Relaxed structures from a DFT study of these cases:
- the reaction Hf(Me2amd)2* + F* + H(Me2amd)(g) → Hf(Me2amd)3* + HF(g) (Me2amd = N,N'-dimethylacetamidinate) at a top Hf atom (originally bonded to already come out onto the surface, 6.3 Å from its site, and has 6 F) on fluorinated monoclinic HfO2(-111), with 18.3 F per nm²
- the reaction Hf(Me2amd)3* + F* → Hf vacancy + HfF(Me2amd)3(g) (Me2amd = N,N'-dimethylacetamidinate) at a top Hf atom (originally bonded to already come out onto the surface, 6.3 Å from its site, and has 6 F) on fluorinated monoclinic HfO2(-111), with 18.3 F per nm²
- the reaction Hf* + 4 F* → Hf vacancy + HfF4(g) at a top Hf atom (originally bonded to already come out onto the surface, 6.3 Å from its site, and has 6 F) on fluorinated monoclinic HfO2(-111), with 18.3 F per nm²
- the reaction Hf* + 4 F* + 3 H(Me2amd)(g) → Hf vacancy + HfF(Me2amd)3(g) + 3 HF(g) (Me2amd = N,N'-dimethylacetamidinate) at a top Hf atom (originally bonded to already come out onto the surface, 6.3 Å from its site, and has 6 F) on fluorinated monoclinic HfO2(-111), with 18.3 F per nm²
- a top Hf atom (originally bonded to already come out onto the surface, 6.3 Å from its site, and has 6 F) carrying 2 Me2amd (the surface has 2 F fewer; Me2amd = N,N'-dimethylacetamidinate) on fluorinated monoclinic HfO2(-111), with 18.3 F per nm²
- a top Hf atom (originally bonded to already come out onto the surface, 6.3 Å from its site, and has 6 F) carrying 3 Me2amd (the surface has 3 F fewer; Me2amd = N,N'-dimethylacetamidinate) on fluorinated monoclinic HfO2(-111), with 18.3 F per nm²

They can include metastable forms and reference structures, such as a clean host or a free molecule. Learned potentials proposed many of the starting structures, and made any amorphous part.

A slab (C12F45H27Hf36N6O48), relaxed in r2SCAN+rVV10 with the first 48 atoms held:
174
Lattice="11.8704 0 0 -4.9449 11.0328 0 0 0 30" pbc="T T F"
F 9.338 1.95 6.002
F 3.736 5.632 6
F -1.868 9.308 6
F 6.496 1.331 6.55
F 0.893 5.012 6.549
F 7.156 8.689 6.55
F 2.478 2.904 6.79
F 8.741 6.584 6.793
F 3.136 10.257 6.793
F -0.059 2.375 6.91
F 6.208 6.051 6.912
F 0.603 9.726 6.913
F 7.902 3.656 7.112
F 2.297 7.333 7.113
F -3.308 11.009 7.113
F 10.588 0.273 7.436
F 4.982 3.952 7.436
F -0.624 7.63 7.437
O 4.238 0.622 7.831
Hf 9.644 2.478 7.787
O -1.368 4.301 7.831
Hf 4.039 6.155 7.787
O 4.898 7.978 7.832
Hf -1.566 9.832 7.787
Hf 6.326 0.195 8.047
Hf 0.721 3.875 8.045
Hf 6.986 7.552 8.046
Hf 3.796 2.488 8.232
Hf -1.809 6.166 8.234
Hf 4.457 9.844 8.233
F 8.348 0.873 8.5
F 2.743 4.551 8.499
F -2.862 8.229 8.502
Hf 0.484 0.349 8.714
Hf 6.749 4.027 8.713
Hf 1.143 7.705 8.713
F 1.806 2.053 8.871
O 5.873 2.157 8.941
F 8.072 5.729 8.873
O 0.267 5.835 8.941
F 2.467 9.407 8.875
O 6.533 9.512 8.942
O -0.677 2.062 9.205
O 5.588 5.74 9.205
O -0.017 9.419 9.206
O 8.494 3.226 9.455
O 2.889 6.904 9.455
O -2.716 10.583 9.456
O 3.794 2.907 10.18
O -1.798 6.572 10.18
O 4.482 10.293 10.171
O 6.6 0.195 10.487
O 1.005 3.867 10.51
O 7.269 7.567 10.501
O 0.21 0.257 10.806
O 6.479 3.944 10.812
O 0.88 7.616 10.824
Hf 5.475 1.99 11.105
Hf -0.099 5.657 11.129
Hf 6.154 9.329 11.104
Hf -0.268 2.309 11.247
O 4.852 7.785 11.23
O 4.2 0.414 11.252
O -1.375 4.084 11.312
Hf 5.972 5.999 11.285
Hf 0.366 9.68 11.297
Hf 8.542 3.501 11.51
O 4.027 5.354 11.544
Hf 2.923 7.129 11.495
O -1.579 9.045 11.542
Hf -2.676 10.849 11.503
O 9.657 1.696 11.587
Hf 8.373 0.125 11.717
Hf -2.832 7.463 11.748
Hf 2.775 3.763 11.802
O 1.734 1.836 12.047
O 8.014 5.538 12.002
O 2.436 9.227 11.996
O 7.24 1.907 12.276
O 1.64 5.579 12.347
O -3.969 9.282 12.343
O 4.457 2.805 12.678
O -1.152 6.538 12.66
O 5.108 10.212 12.662
F -0.24 2.514 13.344
O 5.97 6.357 13.323
O 0.436 9.99 13.366
O 8.738 3.66 13.605
O 3.25 7.369 13.571
O -2.316 10.955 13.609
O 8.044 0.035 13.93
O 2.379 3.621 13.93
O -3.245 7.318 13.885
Hf 7.653 5.377 14.088
Hf 2.154 9.136 14.055
Hf 1.46 1.666 14.23
F 0.813 7.442 14.258
O 0.184 0.043 14.421
Hf 7.698 2.133 14.427
O 6.414 3.768 14.385
F -0.024 5.1 14.506
F 6.194 8.714 14.455
Hf -3.511 9.35 14.504
F 5.69 1.299 14.676
Hf 1.987 5.587 14.676
Hf -1.264 6.811 14.708
Hf 5.192 10.702 14.653
Hf 4.5 3.325 14.75
F 9.739 1.61 14.928
O 4.053 5.245 14.913
O -1.509 8.802 14.934
Hf 4.85 7.053 14.958
Hf -0.684 10.653 15.111
F 3.337 1.64 15.222
F 3.957 9.108 15.198
F 9.227 5.485 15.488
F 6.605 6.11 15.705
F 1.178 9.679 15.733
F 0.776 2.283 15.897
F 2.781 7.128 15.913
F -2.704 10.664 15.959
F 7.689 2.342 16.336
F 7.727 8.598 16.292
F 1.777 4.774 16.374
F -0.442 6.779 16.466
F 4.821 3.18 16.632
H 8.235 0.25 16.725
F 5.219 7.729 16.847
F 4.553 0.067 16.947
N 5.321 10.534 16.952
H 3.45 9.646 17.377
C 3.891 10.637 17.371
H 9.712 2.057 17.517
C 11.089 0.404 17.633
H -0.459 2.494 17.783
H 6.968 4.758 17.907
H 1.588 1.604 18.033
C 10.632 1.771 18.021
H -1.645 9.478 18.011
N -4.583 10.93 17.965
H -1.782 5.796 18.108
Hf 6.609 8.784 18.158
H 5.456 5.532 18.334
H 3.255 7.607 18.254
H 8.751 0.012 18.377
H -1.06 7.913 18.546
C 1.361 0.716 18.626
C 6.5 5.433 18.63
H 2.276 0.143 18.74
N 7.107 6.745 18.662
C 8.426 6.947 18.804
N -3.144 8.23 18.753
C -1.781 8.703 18.765
C -2.446 5.845 18.974
H 10.47 1.801 19.104
H 8.933 4.883 19.095
C 3.501 7.82 19.293
N 4.734 8.577 19.353
H 1.01 1.033 19.614
H 6.52 4.947 19.613
H 2.663 8.382 19.72
H -1.52 9.149 19.734
H -1.818 6.039 19.845
H 3.569 6.858 19.814
N 6.572 9.316 20.304
C 5.402 8.712 20.49
H -3.427 9.896 20.965
C 7.56 9.392 21.353
H 7.876 8.404 21.71
C 4.941 8.162 21.801
H 5.258 7.118 21.883
H 3.856 8.184 21.876
H 7.198 9.967 22.212
H 5.376 8.708 22.635

A slab (C12F45H27Hf36N6O48), relaxed in r2SCAN+rVV10 with the first 48 atoms held:
174
Lattice="11.8704 0 0 -4.9449 11.0328 0 0 0 30" pbc="T T F"
F 9.338 1.95 6.002
F 3.736 5.632 6
F -1.868 9.308 6
F 6.496 1.331 6.55
F 0.893 5.012 6.549
F 7.156 8.689 6.55
F 2.478 2.904 6.79
F 8.741 6.584 6.793
F 3.136 10.257 6.793
F -0.059 2.375 6.91
F 6.208 6.051 6.912
F 0.603 9.726 6.913
F 7.902 3.656 7.112
F 2.297 7.333 7.113
F -3.308 11.009 7.113
F 10.588 0.273 7.436
F 4.982 3.952 7.436
F -0.624 7.63 7.437
O 4.238 0.622 7.831
Hf 9.644 2.478 7.787
O -1.368 4.301 7.831
Hf 4.039 6.155 7.787
O 4.898 7.978 7.832
Hf -1.566 9.832 7.787
Hf 6.326 0.195 8.047
Hf 0.721 3.875 8.045
Hf 6.986 7.552 8.046
Hf 3.796 2.488 8.232
Hf -1.809 6.166 8.234
Hf 4.457 9.844 8.233
F 8.348 0.873 8.5
F 2.743 4.551 8.499
F -2.862 8.229 8.502
Hf 0.484 0.349 8.714
Hf 6.749 4.027 8.713
Hf 1.143 7.705 8.713
F 1.806 2.053 8.871
O 5.873 2.157 8.941
F 8.072 5.729 8.873
O 0.267 5.835 8.941
F 2.467 9.407 8.875
O 6.533 9.512 8.942
O -0.677 2.062 9.205
O 5.588 5.74 9.205
O -0.017 9.419 9.206
O 8.494 3.226 9.455
O 2.889 6.904 9.455
O -2.716 10.583 9.456
O 3.799 2.909 10.187
O -1.791 6.593 10.166
O 4.469 10.28 10.179
O 6.611 0.181 10.503
O 1.006 3.873 10.503
O 7.26 7.566 10.492
O 0.214 0.269 10.801
O 6.477 3.935 10.818
O 0.886 7.622 10.817
Hf 5.479 1.986 11.119
Hf -0.108 5.654 11.104
Hf 6.154 9.338 11.114
O 4.201 0.418 11.247
Hf -0.276 2.312 11.241
O -1.384 4.082 11.28
Hf 5.977 5.995 11.289
O 4.858 7.781 11.253
Hf 0.382 9.672 11.284
Hf 8.538 3.494 11.516
O 4.025 5.359 11.549
Hf 2.93 7.149 11.5
Hf -2.683 10.85 11.494
O 9.656 1.69 11.602
O -1.564 9.054 11.553
Hf -2.853 7.484 11.728
Hf 8.381 0.096 11.763
Hf 2.782 3.772 11.794
O 1.737 1.856 12.049
O 8.018 5.544 11.983
O 2.438 9.196 12.082
O 7.232 1.889 12.301
O 1.635 5.59 12.332
O -3.959 9.298 12.324
O -1.205 6.493 12.621
O 4.47 2.834 12.71
O 5.129 10.201 12.663
F -0.213 2.605 13.332
O 5.974 6.299 13.335
O 0.463 10.071 13.333
O 8.706 3.671 13.597
O 3.255 7.305 13.609
O -2.281 11.014 13.593
O -3.243 7.336 13.85
O 2.405 3.71 13.947
F 0.723 7.512 13.934
O 8.034 0.012 13.963
Hf 7.672 5.387 14.087
Hf 1.452 1.735 14.224
Hf 2.147 9.101 14.178
O 0.27 0.079 14.424
Hf 7.69 2.106 14.444
O 6.436 3.78 14.523
F -0.002 5.154 14.464
F 6.27 8.74 14.537
Hf 1.99 5.716 14.57
Hf -1.266 6.842 14.619
Hf -3.487 9.342 14.596
F 5.65 1.326 14.682
Hf 5.232 10.762 14.681
F 9.761 1.678 14.754
Hf 4.492 3.425 14.781
O -1.436 8.835 14.768
Hf -0.692 10.712 14.86
Hf 4.927 7.096 15.014
O 3.972 5.334 15.119
F 3.348 1.685 15.225
F 4 9.115 15.184
F 9.285 5.513 15.441
F 6.683 6.178 15.714
F 2.276 7.523 15.736
F 1.02 9.892 15.769
F 0.822 2.402 15.882
F -2.423 10.635 16.058
F 7.668 1.902 16.341
F -0.274 6.905 16.348
F -3.804 8.5 16.283
F 1.578 5.133 16.433
H 10.051 3.269 16.509
F 4.795 3.107 16.647
F 5.431 10.655 16.577
F 4.905 7.479 16.875
C 10.28 3.338 17.578
H 2.524 2.942 17.664
H -0.738 2.683 17.756
H 7.953 4.488 17.85
N -1.24 4.681 17.957
H 9.425 2.945 18.133
H 7.73 6.233 18.08
H -0.326 9.44 18.163
H 4.11 5.052 18.261
Hf 0.525 5.947 18.324
H 1.304 10.123 18.269
C 8.258 5.349 18.442
C -2.131 5.576 18.385
H 3.599 9.467 18.359
H 1.506 1.883 18.628
N 1.131 8.043 18.627
H -2.865 8.362 18.565
C 2.126 2.788 18.663
N 2.66 6.474 18.704
C 0.622 9.385 18.705
N -1.555 6.706 18.769
C 2.423 7.762 18.856
N 1.376 3.957 19.048
C 3.881 5.793 19.032
H 4.739 6.462 19.105
C 3.422 8.813 19.218
H 2.979 2.602 19.326
C -2.328 7.787 19.33
H 7.94 5.178 19.475
H 4.379 8.389 19.506
H 0.418 9.699 19.739
H -1.66 8.471 19.852
H 3.777 5.249 19.98
H 3.039 9.434 20.029
H -3.067 7.434 20.059
C 0.974 4.183 20.276
N 0.431 5.404 20.405
H 1.568 2.3 21.127
C 1.072 3.222 21.419
H -0.479 6.879 21.53
H -1.289 5.317 21.638
C -0.305 5.805 21.573
H 0.071 2.981 21.785
H 1.617 3.672 22.252
H 0.237 5.591 22.502

A slab (C12F45H27Hf36N6O48), relaxed in r2SCAN+rVV10 with the first 48 atoms held:
174
Lattice="11.8704 0 0 -4.9449 11.0328 0 0 0 30" pbc="T T F"
F 9.338 1.95 6.002
F 3.736 5.632 6
F -1.868 9.308 6
F 6.496 1.331 6.55
F 0.893 5.012 6.549
F 7.156 8.689 6.55
F 2.478 2.904 6.79
F 8.741 6.584 6.793
F 3.136 10.257 6.793
F -0.059 2.375 6.91
F 6.208 6.051 6.912
F 0.603 9.726 6.913
F 7.902 3.656 7.112
F 2.297 7.333 7.113
F -3.308 11.009 7.113
F 10.588 0.273 7.436
F 4.982 3.952 7.436
F -0.624 7.63 7.437
O 4.238 0.622 7.831
Hf 9.644 2.478 7.787
O -1.368 4.301 7.831
Hf 4.039 6.155 7.787
O 4.898 7.978 7.832
Hf -1.566 9.832 7.787
Hf 6.326 0.195 8.047
Hf 0.721 3.875 8.045
Hf 6.986 7.552 8.046
Hf 3.796 2.488 8.232
Hf -1.809 6.166 8.234
Hf 4.457 9.844 8.233
F 8.348 0.873 8.5
F 2.743 4.551 8.499
F -2.862 8.229 8.502
Hf 0.484 0.349 8.714
Hf 6.749 4.027 8.713
Hf 1.143 7.705 8.713
F 1.806 2.053 8.871
O 5.873 2.157 8.941
F 8.072 5.729 8.873
O 0.267 5.835 8.941
F 2.467 9.407 8.875
O 6.533 9.512 8.942
O -0.677 2.062 9.205
O 5.588 5.74 9.205
O -0.017 9.419 9.206
O 8.494 3.226 9.455
O 2.889 6.904 9.455
O -2.716 10.583 9.456
O 3.795 2.914 10.183
O -1.794 6.579 10.179
O 4.488 10.303 10.167
O 6.602 0.194 10.487
O 1.007 3.87 10.512
O 7.274 7.566 10.495
O 0.211 0.258 10.805
O 6.483 3.951 10.814
O 0.877 7.615 10.824
Hf 5.475 1.999 11.11
Hf -0.098 5.655 11.13
Hf 6.154 9.318 11.086
O 4.205 0.42 11.247
O 4.85 7.777 11.184
Hf -0.262 2.309 11.256
O -1.382 4.084 11.287
Hf 5.969 6.003 11.287
Hf 0.368 9.677 11.302
Hf 8.546 3.503 11.518
Hf 2.923 7.135 11.494
Hf -2.672 10.87 11.492
O 9.671 1.684 11.635
O 4.032 5.359 11.557
O -1.576 9.051 11.552
Hf 8.361 0.115 11.708
Hf -2.824 7.459 11.741
Hf 2.777 3.768 11.81
O 1.746 1.843 12.048
O 8.011 5.549 12.01
O 2.43 9.223 12.002
O 7.237 1.909 12.271
O 1.639 5.582 12.348
O -3.955 9.278 12.322
O 5.082 10.111 12.649
O 4.473 2.83 12.691
O -1.165 6.533 12.664
F -0.183 2.665 13.327
O 5.981 6.412 13.331
O 0.447 9.994 13.37
O 8.711 3.675 13.601
O 3.275 7.373 13.558
O -2.28 10.954 13.593
O 8.05 0.047 13.897
O 2.403 3.649 13.946
O -3.244 7.352 13.908
O 0.177 0.108 14.142
Hf 7.651 5.395 14.096
Hf 2.174 9.128 14.079
F 0.796 7.474 14.191
Hf 1.442 1.705 14.261
Hf 7.684 2.122 14.425
Hf -3.502 9.409 14.416
O 6.425 3.784 14.471
F -0.017 5.139 14.526
F 5.658 1.315 14.641
Hf 5.211 10.77 14.564
Hf 1.99 5.622 14.674
Hf -1.26 6.839 14.715
F 6.359 8.754 14.67
F 9.753 1.664 14.842
Hf 4.491 3.354 14.777
O 4.062 5.288 14.982
Hf 4.856 7.097 14.984
O -1.549 8.842 14.978
Hf -0.681 10.67 15.07
F 3.317 1.643 15.231
F 3.993 9.159 15.163
F 9.254 5.483 15.457
F 6.615 6.159 15.715
F 1.186 9.744 15.729
F 2.7 7.238 15.847
F 0.667 2.253 15.896
F -2.932 10.703 15.9
F 7.67 1.986 16.332
F 1.796 4.809 16.37
F -0.389 6.872 16.441
F 5.618 10.465 16.489
F 4.805 3.141 16.65
F 5.15 7.787 16.844
F 4.427 0.013 16.932
H 7.709 6.393 17.594
H -2.507 7.023 17.617
N 7.804 8.475 17.713
H 10.271 1.9 17.943
C 8.354 7.156 18.017
H 1.681 8.647 18.054
H 6.871 0.824 18.169
H 5.14 5.698 18.167
H -1.411 8.866 18.215
C -3.451 9.529 18.307
H 2.2 1.035 18.409
H 2.85 7.387 18.41
Hf 5.793 9.285 18.403
N -4.233 10.578 18.398
H 0.548 1.614 18.498
N 3.62 9.296 18.63
C 2.511 8.376 18.714
C 1.217 0.828 18.839
N 9.64 0.159 18.926
C 9.788 1.592 18.878
H 8.828 2.111 18.928
C -2.075 9.422 18.878
C 3.508 10.604 18.882
C 7.141 0.268 19.07
H 8.408 6.976 19.098
H -1.64 10.396 19.076
C 5.284 5.877 19.232
H 1.4 10.587 19.267
N 5.654 7.255 19.439
H 6.064 5.183 19.568
H 10.414 1.949 19.701
H 4.348 5.606 19.735
H 2.12 8.295 19.738
H -2.137 8.864 19.818
H 1.296 0.891 19.931
H 7.196 0.982 19.892
N 6.134 9.092 20.534
C 5.806 7.795 20.625
H 6.367 10.977 21.338
C 6.219 9.954 21.683
H 5.507 6.026 21.809
C 5.615 7.1 21.935
H 7.059 9.696 22.339
H 5.304 9.943 22.29
H 4.719 7.486 22.429
H 6.456 7.304 22.598

A slab (C12F45H27Hf36N6O48), relaxed in r2SCAN+rVV10 with the first 48 atoms held:
174
Lattice="11.8704 0 0 -4.9449 11.0328 0 0 0 30" pbc="T T F"
F 9.338 1.95 6.002
F 3.736 5.632 6
F -1.868 9.308 6
F 6.496 1.331 6.55
F 0.893 5.012 6.549
F 7.156 8.689 6.55
F 2.478 2.904 6.79
F 8.741 6.584 6.793
F 3.136 10.257 6.793
F -0.059 2.375 6.91
F 6.208 6.051 6.912
F 0.603 9.726 6.913
F 7.902 3.656 7.112
F 2.297 7.333 7.113
F -3.308 11.009 7.113
F 10.588 0.273 7.436
F 4.982 3.952 7.436
F -0.624 7.63 7.437
O 4.238 0.622 7.831
Hf 9.644 2.478 7.787
O -1.368 4.301 7.831
Hf 4.039 6.155 7.787
O 4.898 7.978 7.832
Hf -1.566 9.832 7.787
Hf 6.326 0.195 8.047
Hf 0.721 3.875 8.045
Hf 6.986 7.552 8.046
Hf 3.796 2.488 8.232
Hf -1.809 6.166 8.234
Hf 4.457 9.844 8.233
F 8.348 0.873 8.5
F 2.743 4.551 8.499
F -2.862 8.229 8.502
Hf 0.484 0.349 8.714
Hf 6.749 4.027 8.713
Hf 1.143 7.705 8.713
F 1.806 2.053 8.871
O 5.873 2.157 8.941
F 8.072 5.729 8.873
O 0.267 5.835 8.941
F 2.467 9.407 8.875
O 6.533 9.512 8.942
O -0.677 2.062 9.205
O 5.588 5.74 9.205
O -0.017 9.419 9.206
O 8.494 3.226 9.455
O 2.889 6.904 9.455
O -2.716 10.583 9.456
O 3.794 2.907 10.18
O -1.798 6.572 10.18
O 4.482 10.293 10.171
O 6.6 0.195 10.487
O 1.005 3.867 10.51
O 7.269 7.567 10.501
O 0.21 0.257 10.806
O 6.479 3.945 10.812
O 0.88 7.616 10.824
Hf 5.475 1.99 11.105
Hf -0.099 5.657 11.129
Hf 6.154 9.329 11.104
Hf -0.268 2.309 11.247
O 4.852 7.785 11.23
O 4.2 0.414 11.252
O -1.375 4.084 11.312
Hf 5.972 5.999 11.285
Hf 0.366 9.68 11.297
Hf 8.542 3.501 11.51
O 4.027 5.354 11.544
Hf 2.923 7.129 11.495
O -1.579 9.045 11.543
Hf -2.676 10.849 11.503
O 9.657 1.696 11.587
Hf 8.373 0.125 11.717
Hf -2.832 7.463 11.748
Hf 2.775 3.763 11.802
O 1.734 1.836 12.047
O 8.014 5.538 12.002
O 2.436 9.227 11.996
O 7.24 1.907 12.276
O 1.64 5.579 12.347
O -3.969 9.282 12.343
O 4.457 2.805 12.678
O -1.152 6.538 12.66
O 5.108 10.212 12.662
F -0.24 2.514 13.344
O 5.97 6.357 13.323
O 0.436 9.99 13.366
O 8.738 3.66 13.605
O 3.251 7.37 13.571
O -2.316 10.955 13.609
O 8.044 0.035 13.93
O 2.38 3.621 13.93
O -3.245 7.318 13.885
Hf 7.653 5.377 14.088
Hf 2.154 9.136 14.054
Hf 1.46 1.665 14.23
F 0.813 7.442 14.259
O 0.183 0.043 14.42
Hf 7.698 2.133 14.427
O 6.415 3.768 14.386
F -0.024 5.101 14.506
F 6.194 8.714 14.455
Hf -3.511 9.35 14.504
F 5.69 1.299 14.676
Hf 1.987 5.587 14.676
Hf -1.264 6.811 14.708
Hf 5.191 10.702 14.653
Hf 4.5 3.325 14.75
F 9.739 1.61 14.927
O 4.053 5.245 14.912
O -1.509 8.802 14.934
Hf 4.85 7.053 14.958
Hf -0.684 10.653 15.111
F 3.337 1.64 15.222
F 3.957 9.108 15.198
F 9.227 5.485 15.488
F 6.605 6.11 15.705
F 1.178 9.679 15.733
F 0.777 2.283 15.897
F 2.782 7.127 15.913
F -2.705 10.664 15.959
F 7.689 2.341 16.336
F 7.726 8.598 16.291
F 1.777 4.773 16.374
F -0.442 6.779 16.466
F 4.821 3.18 16.632
H 8.234 0.242 16.716
F 5.219 7.73 16.847
F 4.553 0.067 16.947
N 5.322 10.535 16.952
H 3.453 9.645 17.383
C 3.892 10.637 17.369
H 9.712 2.057 17.517
C 11.089 0.405 17.633
H -0.459 2.495 17.78
H 6.972 4.759 17.906
H 1.59 1.603 18.032
C 10.632 1.772 18.02
H -1.644 9.484 18.016
N -4.583 10.93 17.966
H -1.781 5.796 18.109
Hf 6.61 8.784 18.158
H 5.459 5.531 18.334
H 3.255 7.611 18.253
H 8.748 0.021 18.371
H -1.059 7.917 18.543
C 1.361 0.717 18.627
C 6.504 5.433 18.629
H 2.275 0.143 18.744
N 7.109 6.746 18.662
C 8.428 6.949 18.804
N -3.142 8.231 18.752
C -1.779 8.705 18.766
C -2.443 5.848 18.976
H 10.473 1.803 19.103
H 8.936 4.886 19.102
C 3.503 7.819 19.292
N 4.735 8.577 19.354
H 1.008 1.037 19.613
H 6.525 4.946 19.612
H 2.665 8.377 19.725
H -1.519 9.146 19.738
H -1.813 6.045 19.846
H 3.573 6.854 19.808
N 6.573 9.316 20.305
C 5.403 8.711 20.491
H -3.428 9.9 20.969
C 7.562 9.389 21.352
H 7.884 8.399 21.702
C 4.947 8.161 21.803
H 5.305 7.132 21.904
H 3.861 8.143 21.866
H 7.198 9.954 22.217
H 5.352 8.736 22.634

A molecule (C12FH27HfN6), relaxed in r2SCAN+rVV10:
47
C12FH27HfN6
Hf 0.41 -0.497 0.217
F 1.357 -2.181 0.104
N -1.522 -1.613 0.601
C -2.549 -2.284 -0.147
C -1.759 -0.951 1.716
C -3.078 -0.908 2.425
N -0.69 -0.259 2.124
C -0.738 0.601 3.277
H -2.084 -2.815 -0.976
H -3.285 -1.587 -0.574
H -3.097 -3.021 0.451
H -2.938 -0.936 3.506
H -3.59 0.029 2.189
H -3.722 -1.73 2.124
H -0.752 0.041 4.221
H -1.61 1.269 3.278
H 0.153 1.229 3.28
N 2.06 0.378 1.433
C 2.694 0.001 2.674
C 2.791 0.639 0.347
C 4.285 0.74 0.372
N 2.048 0.712 -0.743
C 2.598 0.936 -2.053
H 1.929 -0.351 3.365
H 3.421 -0.812 2.553
H 3.208 0.844 3.151
H 4.624 1.262 1.266
H 4.67 1.246 -0.51
H 4.712 -0.266 0.399
H 3.216 0.101 -2.408
H 1.775 1.055 -2.758
H 3.204 1.848 -2.099
N -1.005 0.995 -0.728
C -1.847 2.125 -0.439
C -0.991 0.394 -1.912
C -1.765 0.849 -3.113
N -0.216 -0.682 -1.923
C -0.002 -1.472 -3.104
H -1.565 3.023 -1.004
H -2.91 1.931 -0.634
H -1.75 2.371 0.62
H -2.562 0.136 -3.337
H -2.211 1.829 -2.964
H -1.117 0.884 -3.991
H 0.528 -0.922 -3.896
H -0.938 -1.847 -3.539
H 0.61 -2.334 -2.84

A molecule (C12FH27HfN6), relaxed in r2SCAN+rVV10:
47
C12FH27HfN6
Hf 0.259 -0.51 -0.127
F 1.137 -2.213 -0.544
N -1.388 -1.833 0.527
C -1.774 -3.212 0.365
C -1.631 -1.151 1.646
C -2.432 -1.701 2.787
N -1.039 0.03 1.644
C -1.053 0.916 2.775
H -1.555 -3.824 1.248
H -2.843 -3.318 0.141
H -1.213 -3.632 -0.468
H -3.254 -2.316 2.425
H -2.826 -0.903 3.413
H -1.799 -2.336 3.414
H -0.452 1.792 2.529
H -2.062 1.268 3.024
H -0.625 0.464 3.68
N 1.146 1.545 0.222
C 1.12 2.875 -0.321
C 2.178 1.054 0.881
C 3.429 1.816 1.202
N 2.006 -0.232 1.193
C 3.058 -1.035 1.762
H 1.142 3.65 0.456
H 1.95 3.073 -1.012
H 0.191 2.997 -0.879
H 4.198 1.599 0.456
H 3.825 1.52 2.173
H 3.249 2.889 1.197
H 2.778 -2.084 1.671
H 4.019 -0.908 1.25
H 3.215 -0.819 2.827
N -1.286 0.631 -1.323
C -2.65 1.074 -1.238
C -0.686 0.36 -2.468
C -1.315 0.525 -3.819
N 0.539 -0.134 -2.286
C 1.321 -0.675 -3.369
H -2.92 1.144 -0.185
H -3.357 0.382 -1.717
H -2.801 2.065 -1.685
H -1.754 -0.423 -4.144
H -0.572 0.812 -4.562
H -2.109 1.269 -3.795
H 0.739 -1.323 -4.036
H 1.779 0.111 -3.982
H 2.123 -1.28 -2.947
